Relaxed structures from a DFT study of the etch step *HfF2 + *O + HF(g) + H2O(g) → *HfF2-F + *O-H + H2O(g) (HF splitting its H-F bond over HfF2 and O, with H2O as the proton's relay) on fluorinated monoclinic HfO2(001), with 7.6 bridging F per nm²

They can include metastable forms and reference structures, such as a clean host or a free molecule. Learned potentials proposed many of the starting structures, and made any amorphous part.

A slab (F17H3Hf32O57), relaxed in r2SCAN+rVV10 with the first 28 atoms held:
109
Lattice="10.179 0 0 0 10.3684 0 0 0 27.5" pbc="T T F"
F 4.031 1.17 6
F 9.121 1.17 6
F 4.032 6.354 6
F 9.121 6.354 6
O 4.256 3.743 6.235
O 9.346 3.743 6.235
O 4.256 8.927 6.235
O 9.346 8.927 6.235
F 1.398 0.967 6.609
F 6.487 0.967 6.609
F 1.398 6.151 6.609
F 6.488 6.151 6.609
Hf 3.034 4.912 7.149
Hf 8.123 4.912 7.149
Hf 3.034 10.096 7.149
Hf 8.123 10.096 7.149
Hf 0.001 2.387 7.374
Hf 5.09 2.387 7.374
Hf 0 7.572 7.374
Hf 5.09 7.572 7.374
O 1.676 3.53 7.748
O 6.765 3.53 7.748
O 1.676 8.714 7.748
O 6.765 8.714 7.748
O 3.606 1.24 8.466
O 8.695 1.24 8.466
O 3.606 6.424 8.466
O 8.695 6.424 8.466
O 4.037 3.889 8.767
O 9.127 3.889 8.768
O 4.04 9.073 8.77
O 9.124 9.073 8.774
O 0.852 1.596 9.264
O 5.943 1.598 9.267
O 0.854 6.781 9.263
O 5.941 6.785 9.262
Hf 2.46 2.773 9.662
Hf 7.551 2.775 9.665
Hf 2.461 7.958 9.663
Hf 7.545 7.963 9.67
Hf 4.719 0.221 10.12
Hf 9.795 0.227 10.114
Hf 4.707 5.41 10.108
Hf 9.793 5.412 10.112
O 1.264 4.213 10.45
O 6.36 4.22 10.444
O 1.27 9.403 10.446
O 6.368 9.404 10.465
O 3.142 1.325 11.059
O 8.228 1.323 11.062
O 3.138 6.507 11.053
O 8.227 6.513 11.055
O 3.61 3.849 11.335
O 8.704 3.842 11.341
O 3.619 9.027 11.343
O 8.711 9.037 11.362
O 5.489 6.14 11.944
O 0.396 0.949 11.954
O 5.484 0.943 11.966
O 0.389 6.134 11.952
Hf 2.045 4.949 12.278
Hf 7.145 4.947 12.279
Hf 2.047 10.123 12.28
Hf 7.161 10.139 12.324
Hf 4.282 2.399 12.721
Hf 9.367 2.383 12.742
Hf 4.308 7.583 12.731
Hf 9.384 7.595 12.744
O 0.814 3.564 13.133
O 5.894 3.572 13.106
O 0.85 8.719 13.111
O 5.931 8.741 13.13
O 2.723 6.465 13.633
O 7.804 6.476 13.638
O 2.687 1.28 13.653
O 7.793 1.306 13.659
O 3.149 3.932 13.914
O 8.238 3.946 13.911
O 3.176 9.118 13.918
O 8.277 9.137 13.973
O 5.021 1.68 14.64
O 10.136 1.667 14.658
O 5.068 6.842 14.658
O 10.169 6.816 14.656
Hf 1.646 2.781 14.983
Hf 6.73 2.779 14.99
Hf 1.675 7.939 15.008
Hf 6.777 7.951 15.015
Hf 3.734 0.242 15.233
Hf 3.721 5.446 15.251
Hf 8.806 5.438 15.253
Hf 8.804 0.293 15.416
F 0.31 9.347 15.724
F 5.368 9.413 15.737
F 0.29 4.211 15.767
F 5.375 4.23 15.77
O 2.482 1.405 16.204
O 7.383 1.389 16.173
O 2.498 6.598 16.183
O 7.571 6.577 16.178
F 7.861 3.941 16.382
F 2.731 3.961 16.372
F 7.777 9.13 16.429
F 2.755 9.176 16.388
O 9.555 0.768 17.418
H 2.093 1.116 17.525
H 0.263 0.722 17.874
H 8.961 1.356 17.896
F 1.686 0.882 18.413

A slab (F17H3Hf32O57), relaxed in r2SCAN+rVV10 with the first 28 atoms held:
109
Lattice="10.179 0 0 0 10.3684 0 0 0 27.5" pbc="T T F"
F 4.031 1.17 6
F 9.121 1.17 6
F 4.032 6.354 6
F 9.121 6.354 6
O 4.256 3.743 6.235
O 9.346 3.743 6.235
O 4.256 8.927 6.235
O 9.346 8.927 6.235
F 1.398 0.967 6.609
F 6.487 0.967 6.609
F 1.398 6.151 6.609
F 6.488 6.151 6.609
Hf 3.034 4.912 7.149
Hf 8.123 4.912 7.149
Hf 3.034 10.096 7.149
Hf 8.123 10.096 7.149
Hf 0.001 2.387 7.374
Hf 5.09 2.387 7.374
Hf 0 7.572 7.374
Hf 5.09 7.572 7.374
O 1.676 3.53 7.748
O 6.765 3.53 7.748
O 1.676 8.714 7.748
O 6.765 8.714 7.748
O 3.606 1.24 8.466
O 8.695 1.24 8.466
O 3.606 6.424 8.466
O 8.695 6.424 8.466
O 4.037 3.889 8.769
O 9.126 3.887 8.772
O 4.04 9.072 8.77
O 9.124 9.074 8.775
O 0.853 1.596 9.262
O 5.945 1.597 9.265
O 0.856 6.777 9.259
O 5.941 6.784 9.262
Hf 2.459 2.772 9.661
Hf 7.55 2.775 9.669
Hf 2.461 7.957 9.663
Hf 7.544 7.963 9.669
Hf 4.72 0.221 10.117
Hf 9.795 0.229 10.114
Hf 4.705 5.412 10.109
Hf 9.795 5.412 10.112
O 6.36 4.221 10.445
O 1.272 9.406 10.443
O 1.26 4.207 10.456
O 6.367 9.402 10.467
O 3.145 1.325 11.055
O 8.229 1.325 11.065
O 3.141 6.509 11.052
O 8.229 6.515 11.054
O 3.607 3.849 11.339
O 3.623 9.029 11.342
O 8.702 3.846 11.356
O 8.711 9.04 11.362
O 0.396 6.142 11.94
O 5.492 6.143 11.943
O 5.487 0.946 11.961
O 0.4 0.956 11.953
Hf 2.041 4.943 12.285
Hf 7.14 4.947 12.283
Hf 2.05 10.121 12.281
Hf 7.161 10.142 12.324
Hf 4.278 2.394 12.719
Hf 4.31 7.588 12.73
Hf 9.385 7.594 12.734
Hf 9.377 2.385 12.753
O 5.892 3.57 13.103
O 0.849 8.716 13.1
O 5.933 8.744 13.136
O 0.798 3.589 13.154
O 2.69 1.279 13.639
O 2.736 6.458 13.629
O 7.808 6.477 13.634
O 7.793 1.301 13.666
O 3.154 3.921 13.924
O 8.225 3.941 13.945
O 3.172 9.115 13.918
O 8.277 9.136 13.978
O 5.04 1.663 14.636
O 0.015 6.783 14.628
O 10.143 1.662 14.656
O 5.081 6.839 14.661
Hf 1.66 2.766 15.015
Hf 6.718 2.766 14.981
Hf 1.688 7.937 14.995
Hf 6.771 7.972 15.021
Hf 3.728 5.445 15.246
Hf 8.821 5.457 15.237
Hf 3.705 0.262 15.256
Hf 8.826 0.29 15.418
F 0.276 9.277 15.687
F 0.244 4.176 15.845
F 5.383 4.224 15.777
F 5.356 9.41 15.755
O 2.498 1.438 16.188
O 7.465 1.456 16.2
O 2.512 6.602 16.181
O 7.608 6.607 16.178
F 2.72 3.998 16.391
F 2.723 9.175 16.383
F 7.759 9.17 16.442
F 7.841 3.989 16.453
F 9.746 0.687 17.297
H 8.501 3.121 17.668
H 9.403 1.608 17.829
O 9.051 2.655 18.345
H 9.817 3.214 18.519

A slab (F17H3Hf32O57), relaxed in r2SCAN+rVV10 with the first 28 atoms held:
109
Lattice="10.179 0 0 0 10.3684 0 0 0 27.5" pbc="T T F"
F 4.031 1.17 6
F 9.121 1.17 6
F 4.032 6.354 6
F 9.121 6.354 6
O 4.256 3.743 6.235
O 9.346 3.743 6.235
O 4.256 8.927 6.235
O 9.346 8.927 6.235
F 1.398 0.967 6.609
F 6.487 0.967 6.609
F 1.398 6.151 6.609
F 6.488 6.151 6.609
Hf 3.034 4.912 7.149
Hf 8.123 4.912 7.149
Hf 3.034 10.096 7.149
Hf 8.123 10.096 7.149
Hf 0.001 2.387 7.374
Hf 5.09 2.387 7.374
Hf 0 7.572 7.374
Hf 5.09 7.572 7.374
O 1.676 3.53 7.748
O 6.765 3.53 7.748
O 1.676 8.714 7.748
O 6.765 8.714 7.748
O 3.606 1.24 8.466
O 8.695 1.24 8.466
O 3.606 6.424 8.466
O 8.695 6.424 8.466
O 4.037 3.889 8.768
O 9.126 3.887 8.772
O 4.04 9.072 8.77
O 9.124 9.073 8.775
O 0.853 1.596 9.262
O 5.945 1.597 9.265
O 0.855 6.778 9.26
O 5.941 6.785 9.262
Hf 2.459 2.773 9.661
Hf 7.55 2.775 9.669
Hf 2.461 7.957 9.664
Hf 7.545 7.962 9.67
Hf 4.72 0.221 10.117
Hf 9.795 0.228 10.114
Hf 4.706 5.412 10.11
Hf 9.795 5.412 10.113
O 6.361 4.223 10.445
O 1.271 9.403 10.444
O 1.26 4.209 10.454
O 6.368 9.402 10.468
O 3.145 1.325 11.053
O 8.229 1.325 11.063
O 3.141 6.51 11.053
O 8.228 6.514 11.055
O 3.607 3.849 11.337
O 3.623 9.029 11.343
O 8.702 3.846 11.355
O 8.711 9.039 11.364
O 0.394 6.141 11.945
O 5.492 6.142 11.945
O 5.487 0.944 11.961
O 0.399 0.953 11.952
Hf 2.041 4.942 12.286
Hf 7.142 4.949 12.284
Hf 2.049 10.119 12.281
Hf 7.16 10.14 12.323
Hf 4.273 2.392 12.715
Hf 9.381 2.386 12.749
Hf 4.309 7.587 12.732
Hf 9.385 7.593 12.737
O 0.804 3.582 13.148
O 5.893 3.567 13.098
O 0.848 8.717 13.105
O 5.934 8.743 13.139
O 2.689 1.275 13.636
O 2.734 6.456 13.63
O 7.809 6.478 13.639
O 7.796 1.304 13.664
O 3.155 3.92 13.924
O 8.225 3.945 13.944
O 3.171 9.11 13.918
O 8.276 9.139 13.981
O 5.036 1.665 14.627
O 0.006 6.794 14.639
O 10.138 1.666 14.654
O 5.081 6.84 14.663
Hf 1.662 2.764 15.023
Hf 6.716 2.762 14.966
Hf 1.686 7.938 15
Hf 6.775 7.966 15.023
Hf 3.728 5.443 15.247
Hf 8.825 5.451 15.246
Hf 3.71 0.258 15.25
Hf 8.822 0.294 15.413
F 0.284 9.299 15.697
F 0.264 4.189 15.816
F 5.398 4.226 15.773
F 5.368 9.411 15.759
O 2.507 1.431 16.184
O 7.415 1.418 16.188
O 2.511 6.6 16.18
O 7.594 6.589 16.182
F 2.742 3.99 16.391
F 2.735 9.17 16.384
F 7.785 9.154 16.449
F 7.868 3.953 16.454
F 9.731 0.772 17.287
H 8.354 3.083 17.744
H 9.233 1.587 17.88
O 8.667 2.49 18.472
H 7.86 2.093 18.823

A slab (F17H3Hf32O57), relaxed in r2SCAN+rVV10 with the first 28 atoms held:
109
Lattice="10.179 0 0 0 10.3684 0 0 0 27.5" pbc="T T F"
F 4.031 1.17 6
F 9.121 1.17 6
F 4.032 6.354 6
F 9.121 6.354 6
O 4.256 3.743 6.235
O 9.346 3.743 6.235
O 4.256 8.927 6.235
O 9.346 8.927 6.235
F 1.398 0.967 6.609
F 6.487 0.967 6.609
F 1.398 6.151 6.609
F 6.488 6.151 6.609
Hf 3.034 4.912 7.149
Hf 8.123 4.912 7.149
Hf 3.034 10.096 7.149
Hf 8.123 10.096 7.149
Hf 0.001 2.387 7.374
Hf 5.09 2.387 7.374
Hf 0 7.572 7.374
Hf 5.09 7.572 7.374
O 1.676 3.53 7.748
O 6.765 3.53 7.748
O 1.676 8.714 7.748
O 6.765 8.714 7.748
O 3.606 1.24 8.466
O 8.695 1.24 8.466
O 3.606 6.424 8.466
O 8.695 6.424 8.466
O 4.036 3.887 8.772
O 9.126 3.889 8.769
O 4.035 9.074 8.775
O 9.129 9.072 8.77
O 0.856 1.597 9.265
O 5.942 1.596 9.262
O 0.852 6.784 9.261
O 5.945 6.777 9.259
Hf 2.461 2.775 9.669
Hf 7.549 2.772 9.662
Hf 2.455 7.962 9.67
Hf 7.55 7.957 9.663
Hf 4.706 0.229 10.114
Hf 9.809 0.221 10.117
Hf 4.705 5.412 10.112
Hf 9.795 5.412 10.11
O 1.27 4.22 10.446
O 6.361 9.406 10.443
O 6.35 4.207 10.456
O 1.278 9.402 10.468
O 3.14 1.325 11.065
O 8.235 1.325 11.054
O 3.14 6.514 11.053
O 8.23 6.509 11.052
O 8.697 3.848 11.34
O 8.712 9.029 11.342
O 3.612 3.846 11.356
O 3.622 9.04 11.362
O 0.403 6.144 11.943
O 5.486 6.142 11.94
O 0.398 0.946 11.962
O 5.489 0.956 11.953
Hf 2.051 4.947 12.284
Hf 7.13 4.943 12.285
Hf 2.071 10.142 12.324
Hf 7.14 10.121 12.281
Hf 9.369 2.394 12.719
Hf 4.296 7.594 12.734
Hf 9.399 7.588 12.731
Hf 4.287 2.385 12.753
O 0.802 3.571 13.104
O 0.843 8.745 13.137
O 5.94 8.716 13.099
O 5.888 3.589 13.153
O 7.781 1.279 13.638
O 2.719 6.477 13.634
O 7.825 6.458 13.629
O 2.704 1.301 13.667
O 3.136 3.941 13.945
O 8.244 3.922 13.925
O 8.262 9.115 13.918
O 3.187 9.136 13.978
O 10.13 1.662 14.638
O 5.105 6.783 14.627
O 5.054 1.663 14.657
O 10.171 6.838 14.662
Hf 1.63 2.766 14.984
Hf 6.751 2.765 15.014
Hf 6.779 7.935 14.995
Hf 1.681 7.973 15.021
Hf 8.818 5.443 15.248
Hf 3.731 5.458 15.236
Hf 8.795 0.262 15.256
Hf 3.737 0.289 15.418
F 5.368 9.277 15.685
F 0.295 4.223 15.779
F 5.335 4.178 15.845
F 0.268 9.41 15.755
O 7.586 1.436 16.187
O 2.38 1.457 16.202
O 2.519 6.608 16.177
O 7.598 6.598 16.181
F 7.81 3.995 16.393
F 2.672 9.17 16.442
F 7.815 9.172 16.383
F 2.754 3.991 16.452
F 4.663 0.68 17.298
H 3.466 3.139 17.659
H 4.362 1.617 17.815
O 4.051 2.69 18.317
H 4.833 3.247 18.419

A slab (F17HHf32O56), relaxed in r2SCAN+rVV10 with the first 28 atoms held:
106
Lattice="10.179 0 0 0 10.3684 0 0 0 27.5" pbc="T T F"
F 4.031 1.17 6
F 9.121 1.17 6
F 4.032 6.354 6
F 9.121 6.354 6
O 4.256 3.743 6.235
O 9.346 3.743 6.235
O 4.256 8.927 6.235
O 9.346 8.927 6.235
F 1.398 0.967 6.609
F 6.487 0.967 6.609
F 1.398 6.151 6.609
F 6.488 6.151 6.609
Hf 3.034 4.912 7.149
Hf 8.123 4.912 7.149
Hf 3.034 10.096 7.149
Hf 8.123 10.096 7.149
Hf 0.001 2.387 7.374
Hf 5.09 2.387 7.374
Hf 0 7.572 7.374
Hf 5.09 7.572 7.374
O 1.676 3.53 7.748
O 6.765 3.53 7.748
O 1.676 8.714 7.748
O 6.765 8.714 7.748
O 3.606 1.24 8.466
O 8.695 1.24 8.466
O 3.606 6.424 8.466
O 8.695 6.424 8.466
O 4.038 3.886 8.765
O 9.127 3.889 8.766
O 4.033 9.074 8.776
O 9.132 9.073 8.769
O 0.858 1.594 9.265
O 5.938 1.597 9.266
O 0.851 6.785 9.261
O 5.945 6.781 9.259
Hf 2.464 2.775 9.668
Hf 7.549 2.771 9.656
Hf 2.452 7.966 9.67
Hf 7.552 7.958 9.662
Hf 4.703 0.225 10.119
Hf 9.815 0.219 10.121
Hf 4.709 5.41 10.107
Hf 9.79 5.413 10.107
O 1.266 4.217 10.44
O 6.355 4.213 10.443
O 6.361 9.407 10.436
O 1.281 9.404 10.479
O 3.131 1.324 11.091
O 8.236 1.324 11.053
O 3.135 6.511 11.051
O 8.227 6.508 11.051
O 3.614 3.838 11.331
O 8.694 3.848 11.333
O 8.713 9.027 11.337
O 3.619 9.038 11.364
O 0.404 6.147 11.934
O 5.475 6.129 11.944
O 0.401 0.95 11.969
O 5.483 0.942 11.954
Hf 7.122 4.937 12.281
Hf 2.066 4.967 12.254
Hf 2.077 10.14 12.347
Hf 7.139 10.112 12.277
Hf 9.343 2.386 12.708
Hf 4.293 7.596 12.743
Hf 9.399 7.585 12.729
Hf 4.283 2.376 12.755
O 0.786 3.594 13.104
O 5.891 3.56 13.126
O 0.847 8.74 13.135
O 5.946 8.703 13.092
O 7.777 1.269 13.628
O 2.714 6.474 13.635
O 7.819 6.453 13.625
O 2.672 1.311 13.749
O 8.231 3.915 13.918
O 3.138 3.956 13.883
O 8.265 9.108 13.907
O 3.206 9.124 13.977
O 5.046 1.653 14.634
O 10.119 1.68 14.618
O 5.092 6.788 14.637
O 10.162 6.839 14.655
Hf 1.601 2.828 14.891
Hf 6.745 2.758 15.028
Hf 6.787 7.916 14.987
Hf 1.689 7.955 15.016
Hf 8.802 0.254 15.244
Hf 3.728 5.435 15.244
Hf 8.807 5.438 15.243
Hf 3.812 0.27 15.487
F 5.389 9.282 15.675
F 0.279 9.411 15.738
F 0.292 4.236 15.755
F 5.36 4.193 15.781
O 7.59 1.419 16.172
O 2.499 6.571 16.175
O 7.593 6.587 16.18
O 2.181 1.38 16.267
F 2.744 3.879 16.329
F 7.833 3.979 16.384
F 2.672 9.143 16.435
F 7.827 9.157 16.364
F 4.471 0.779 17.22
H 2.404 1.613 17.177
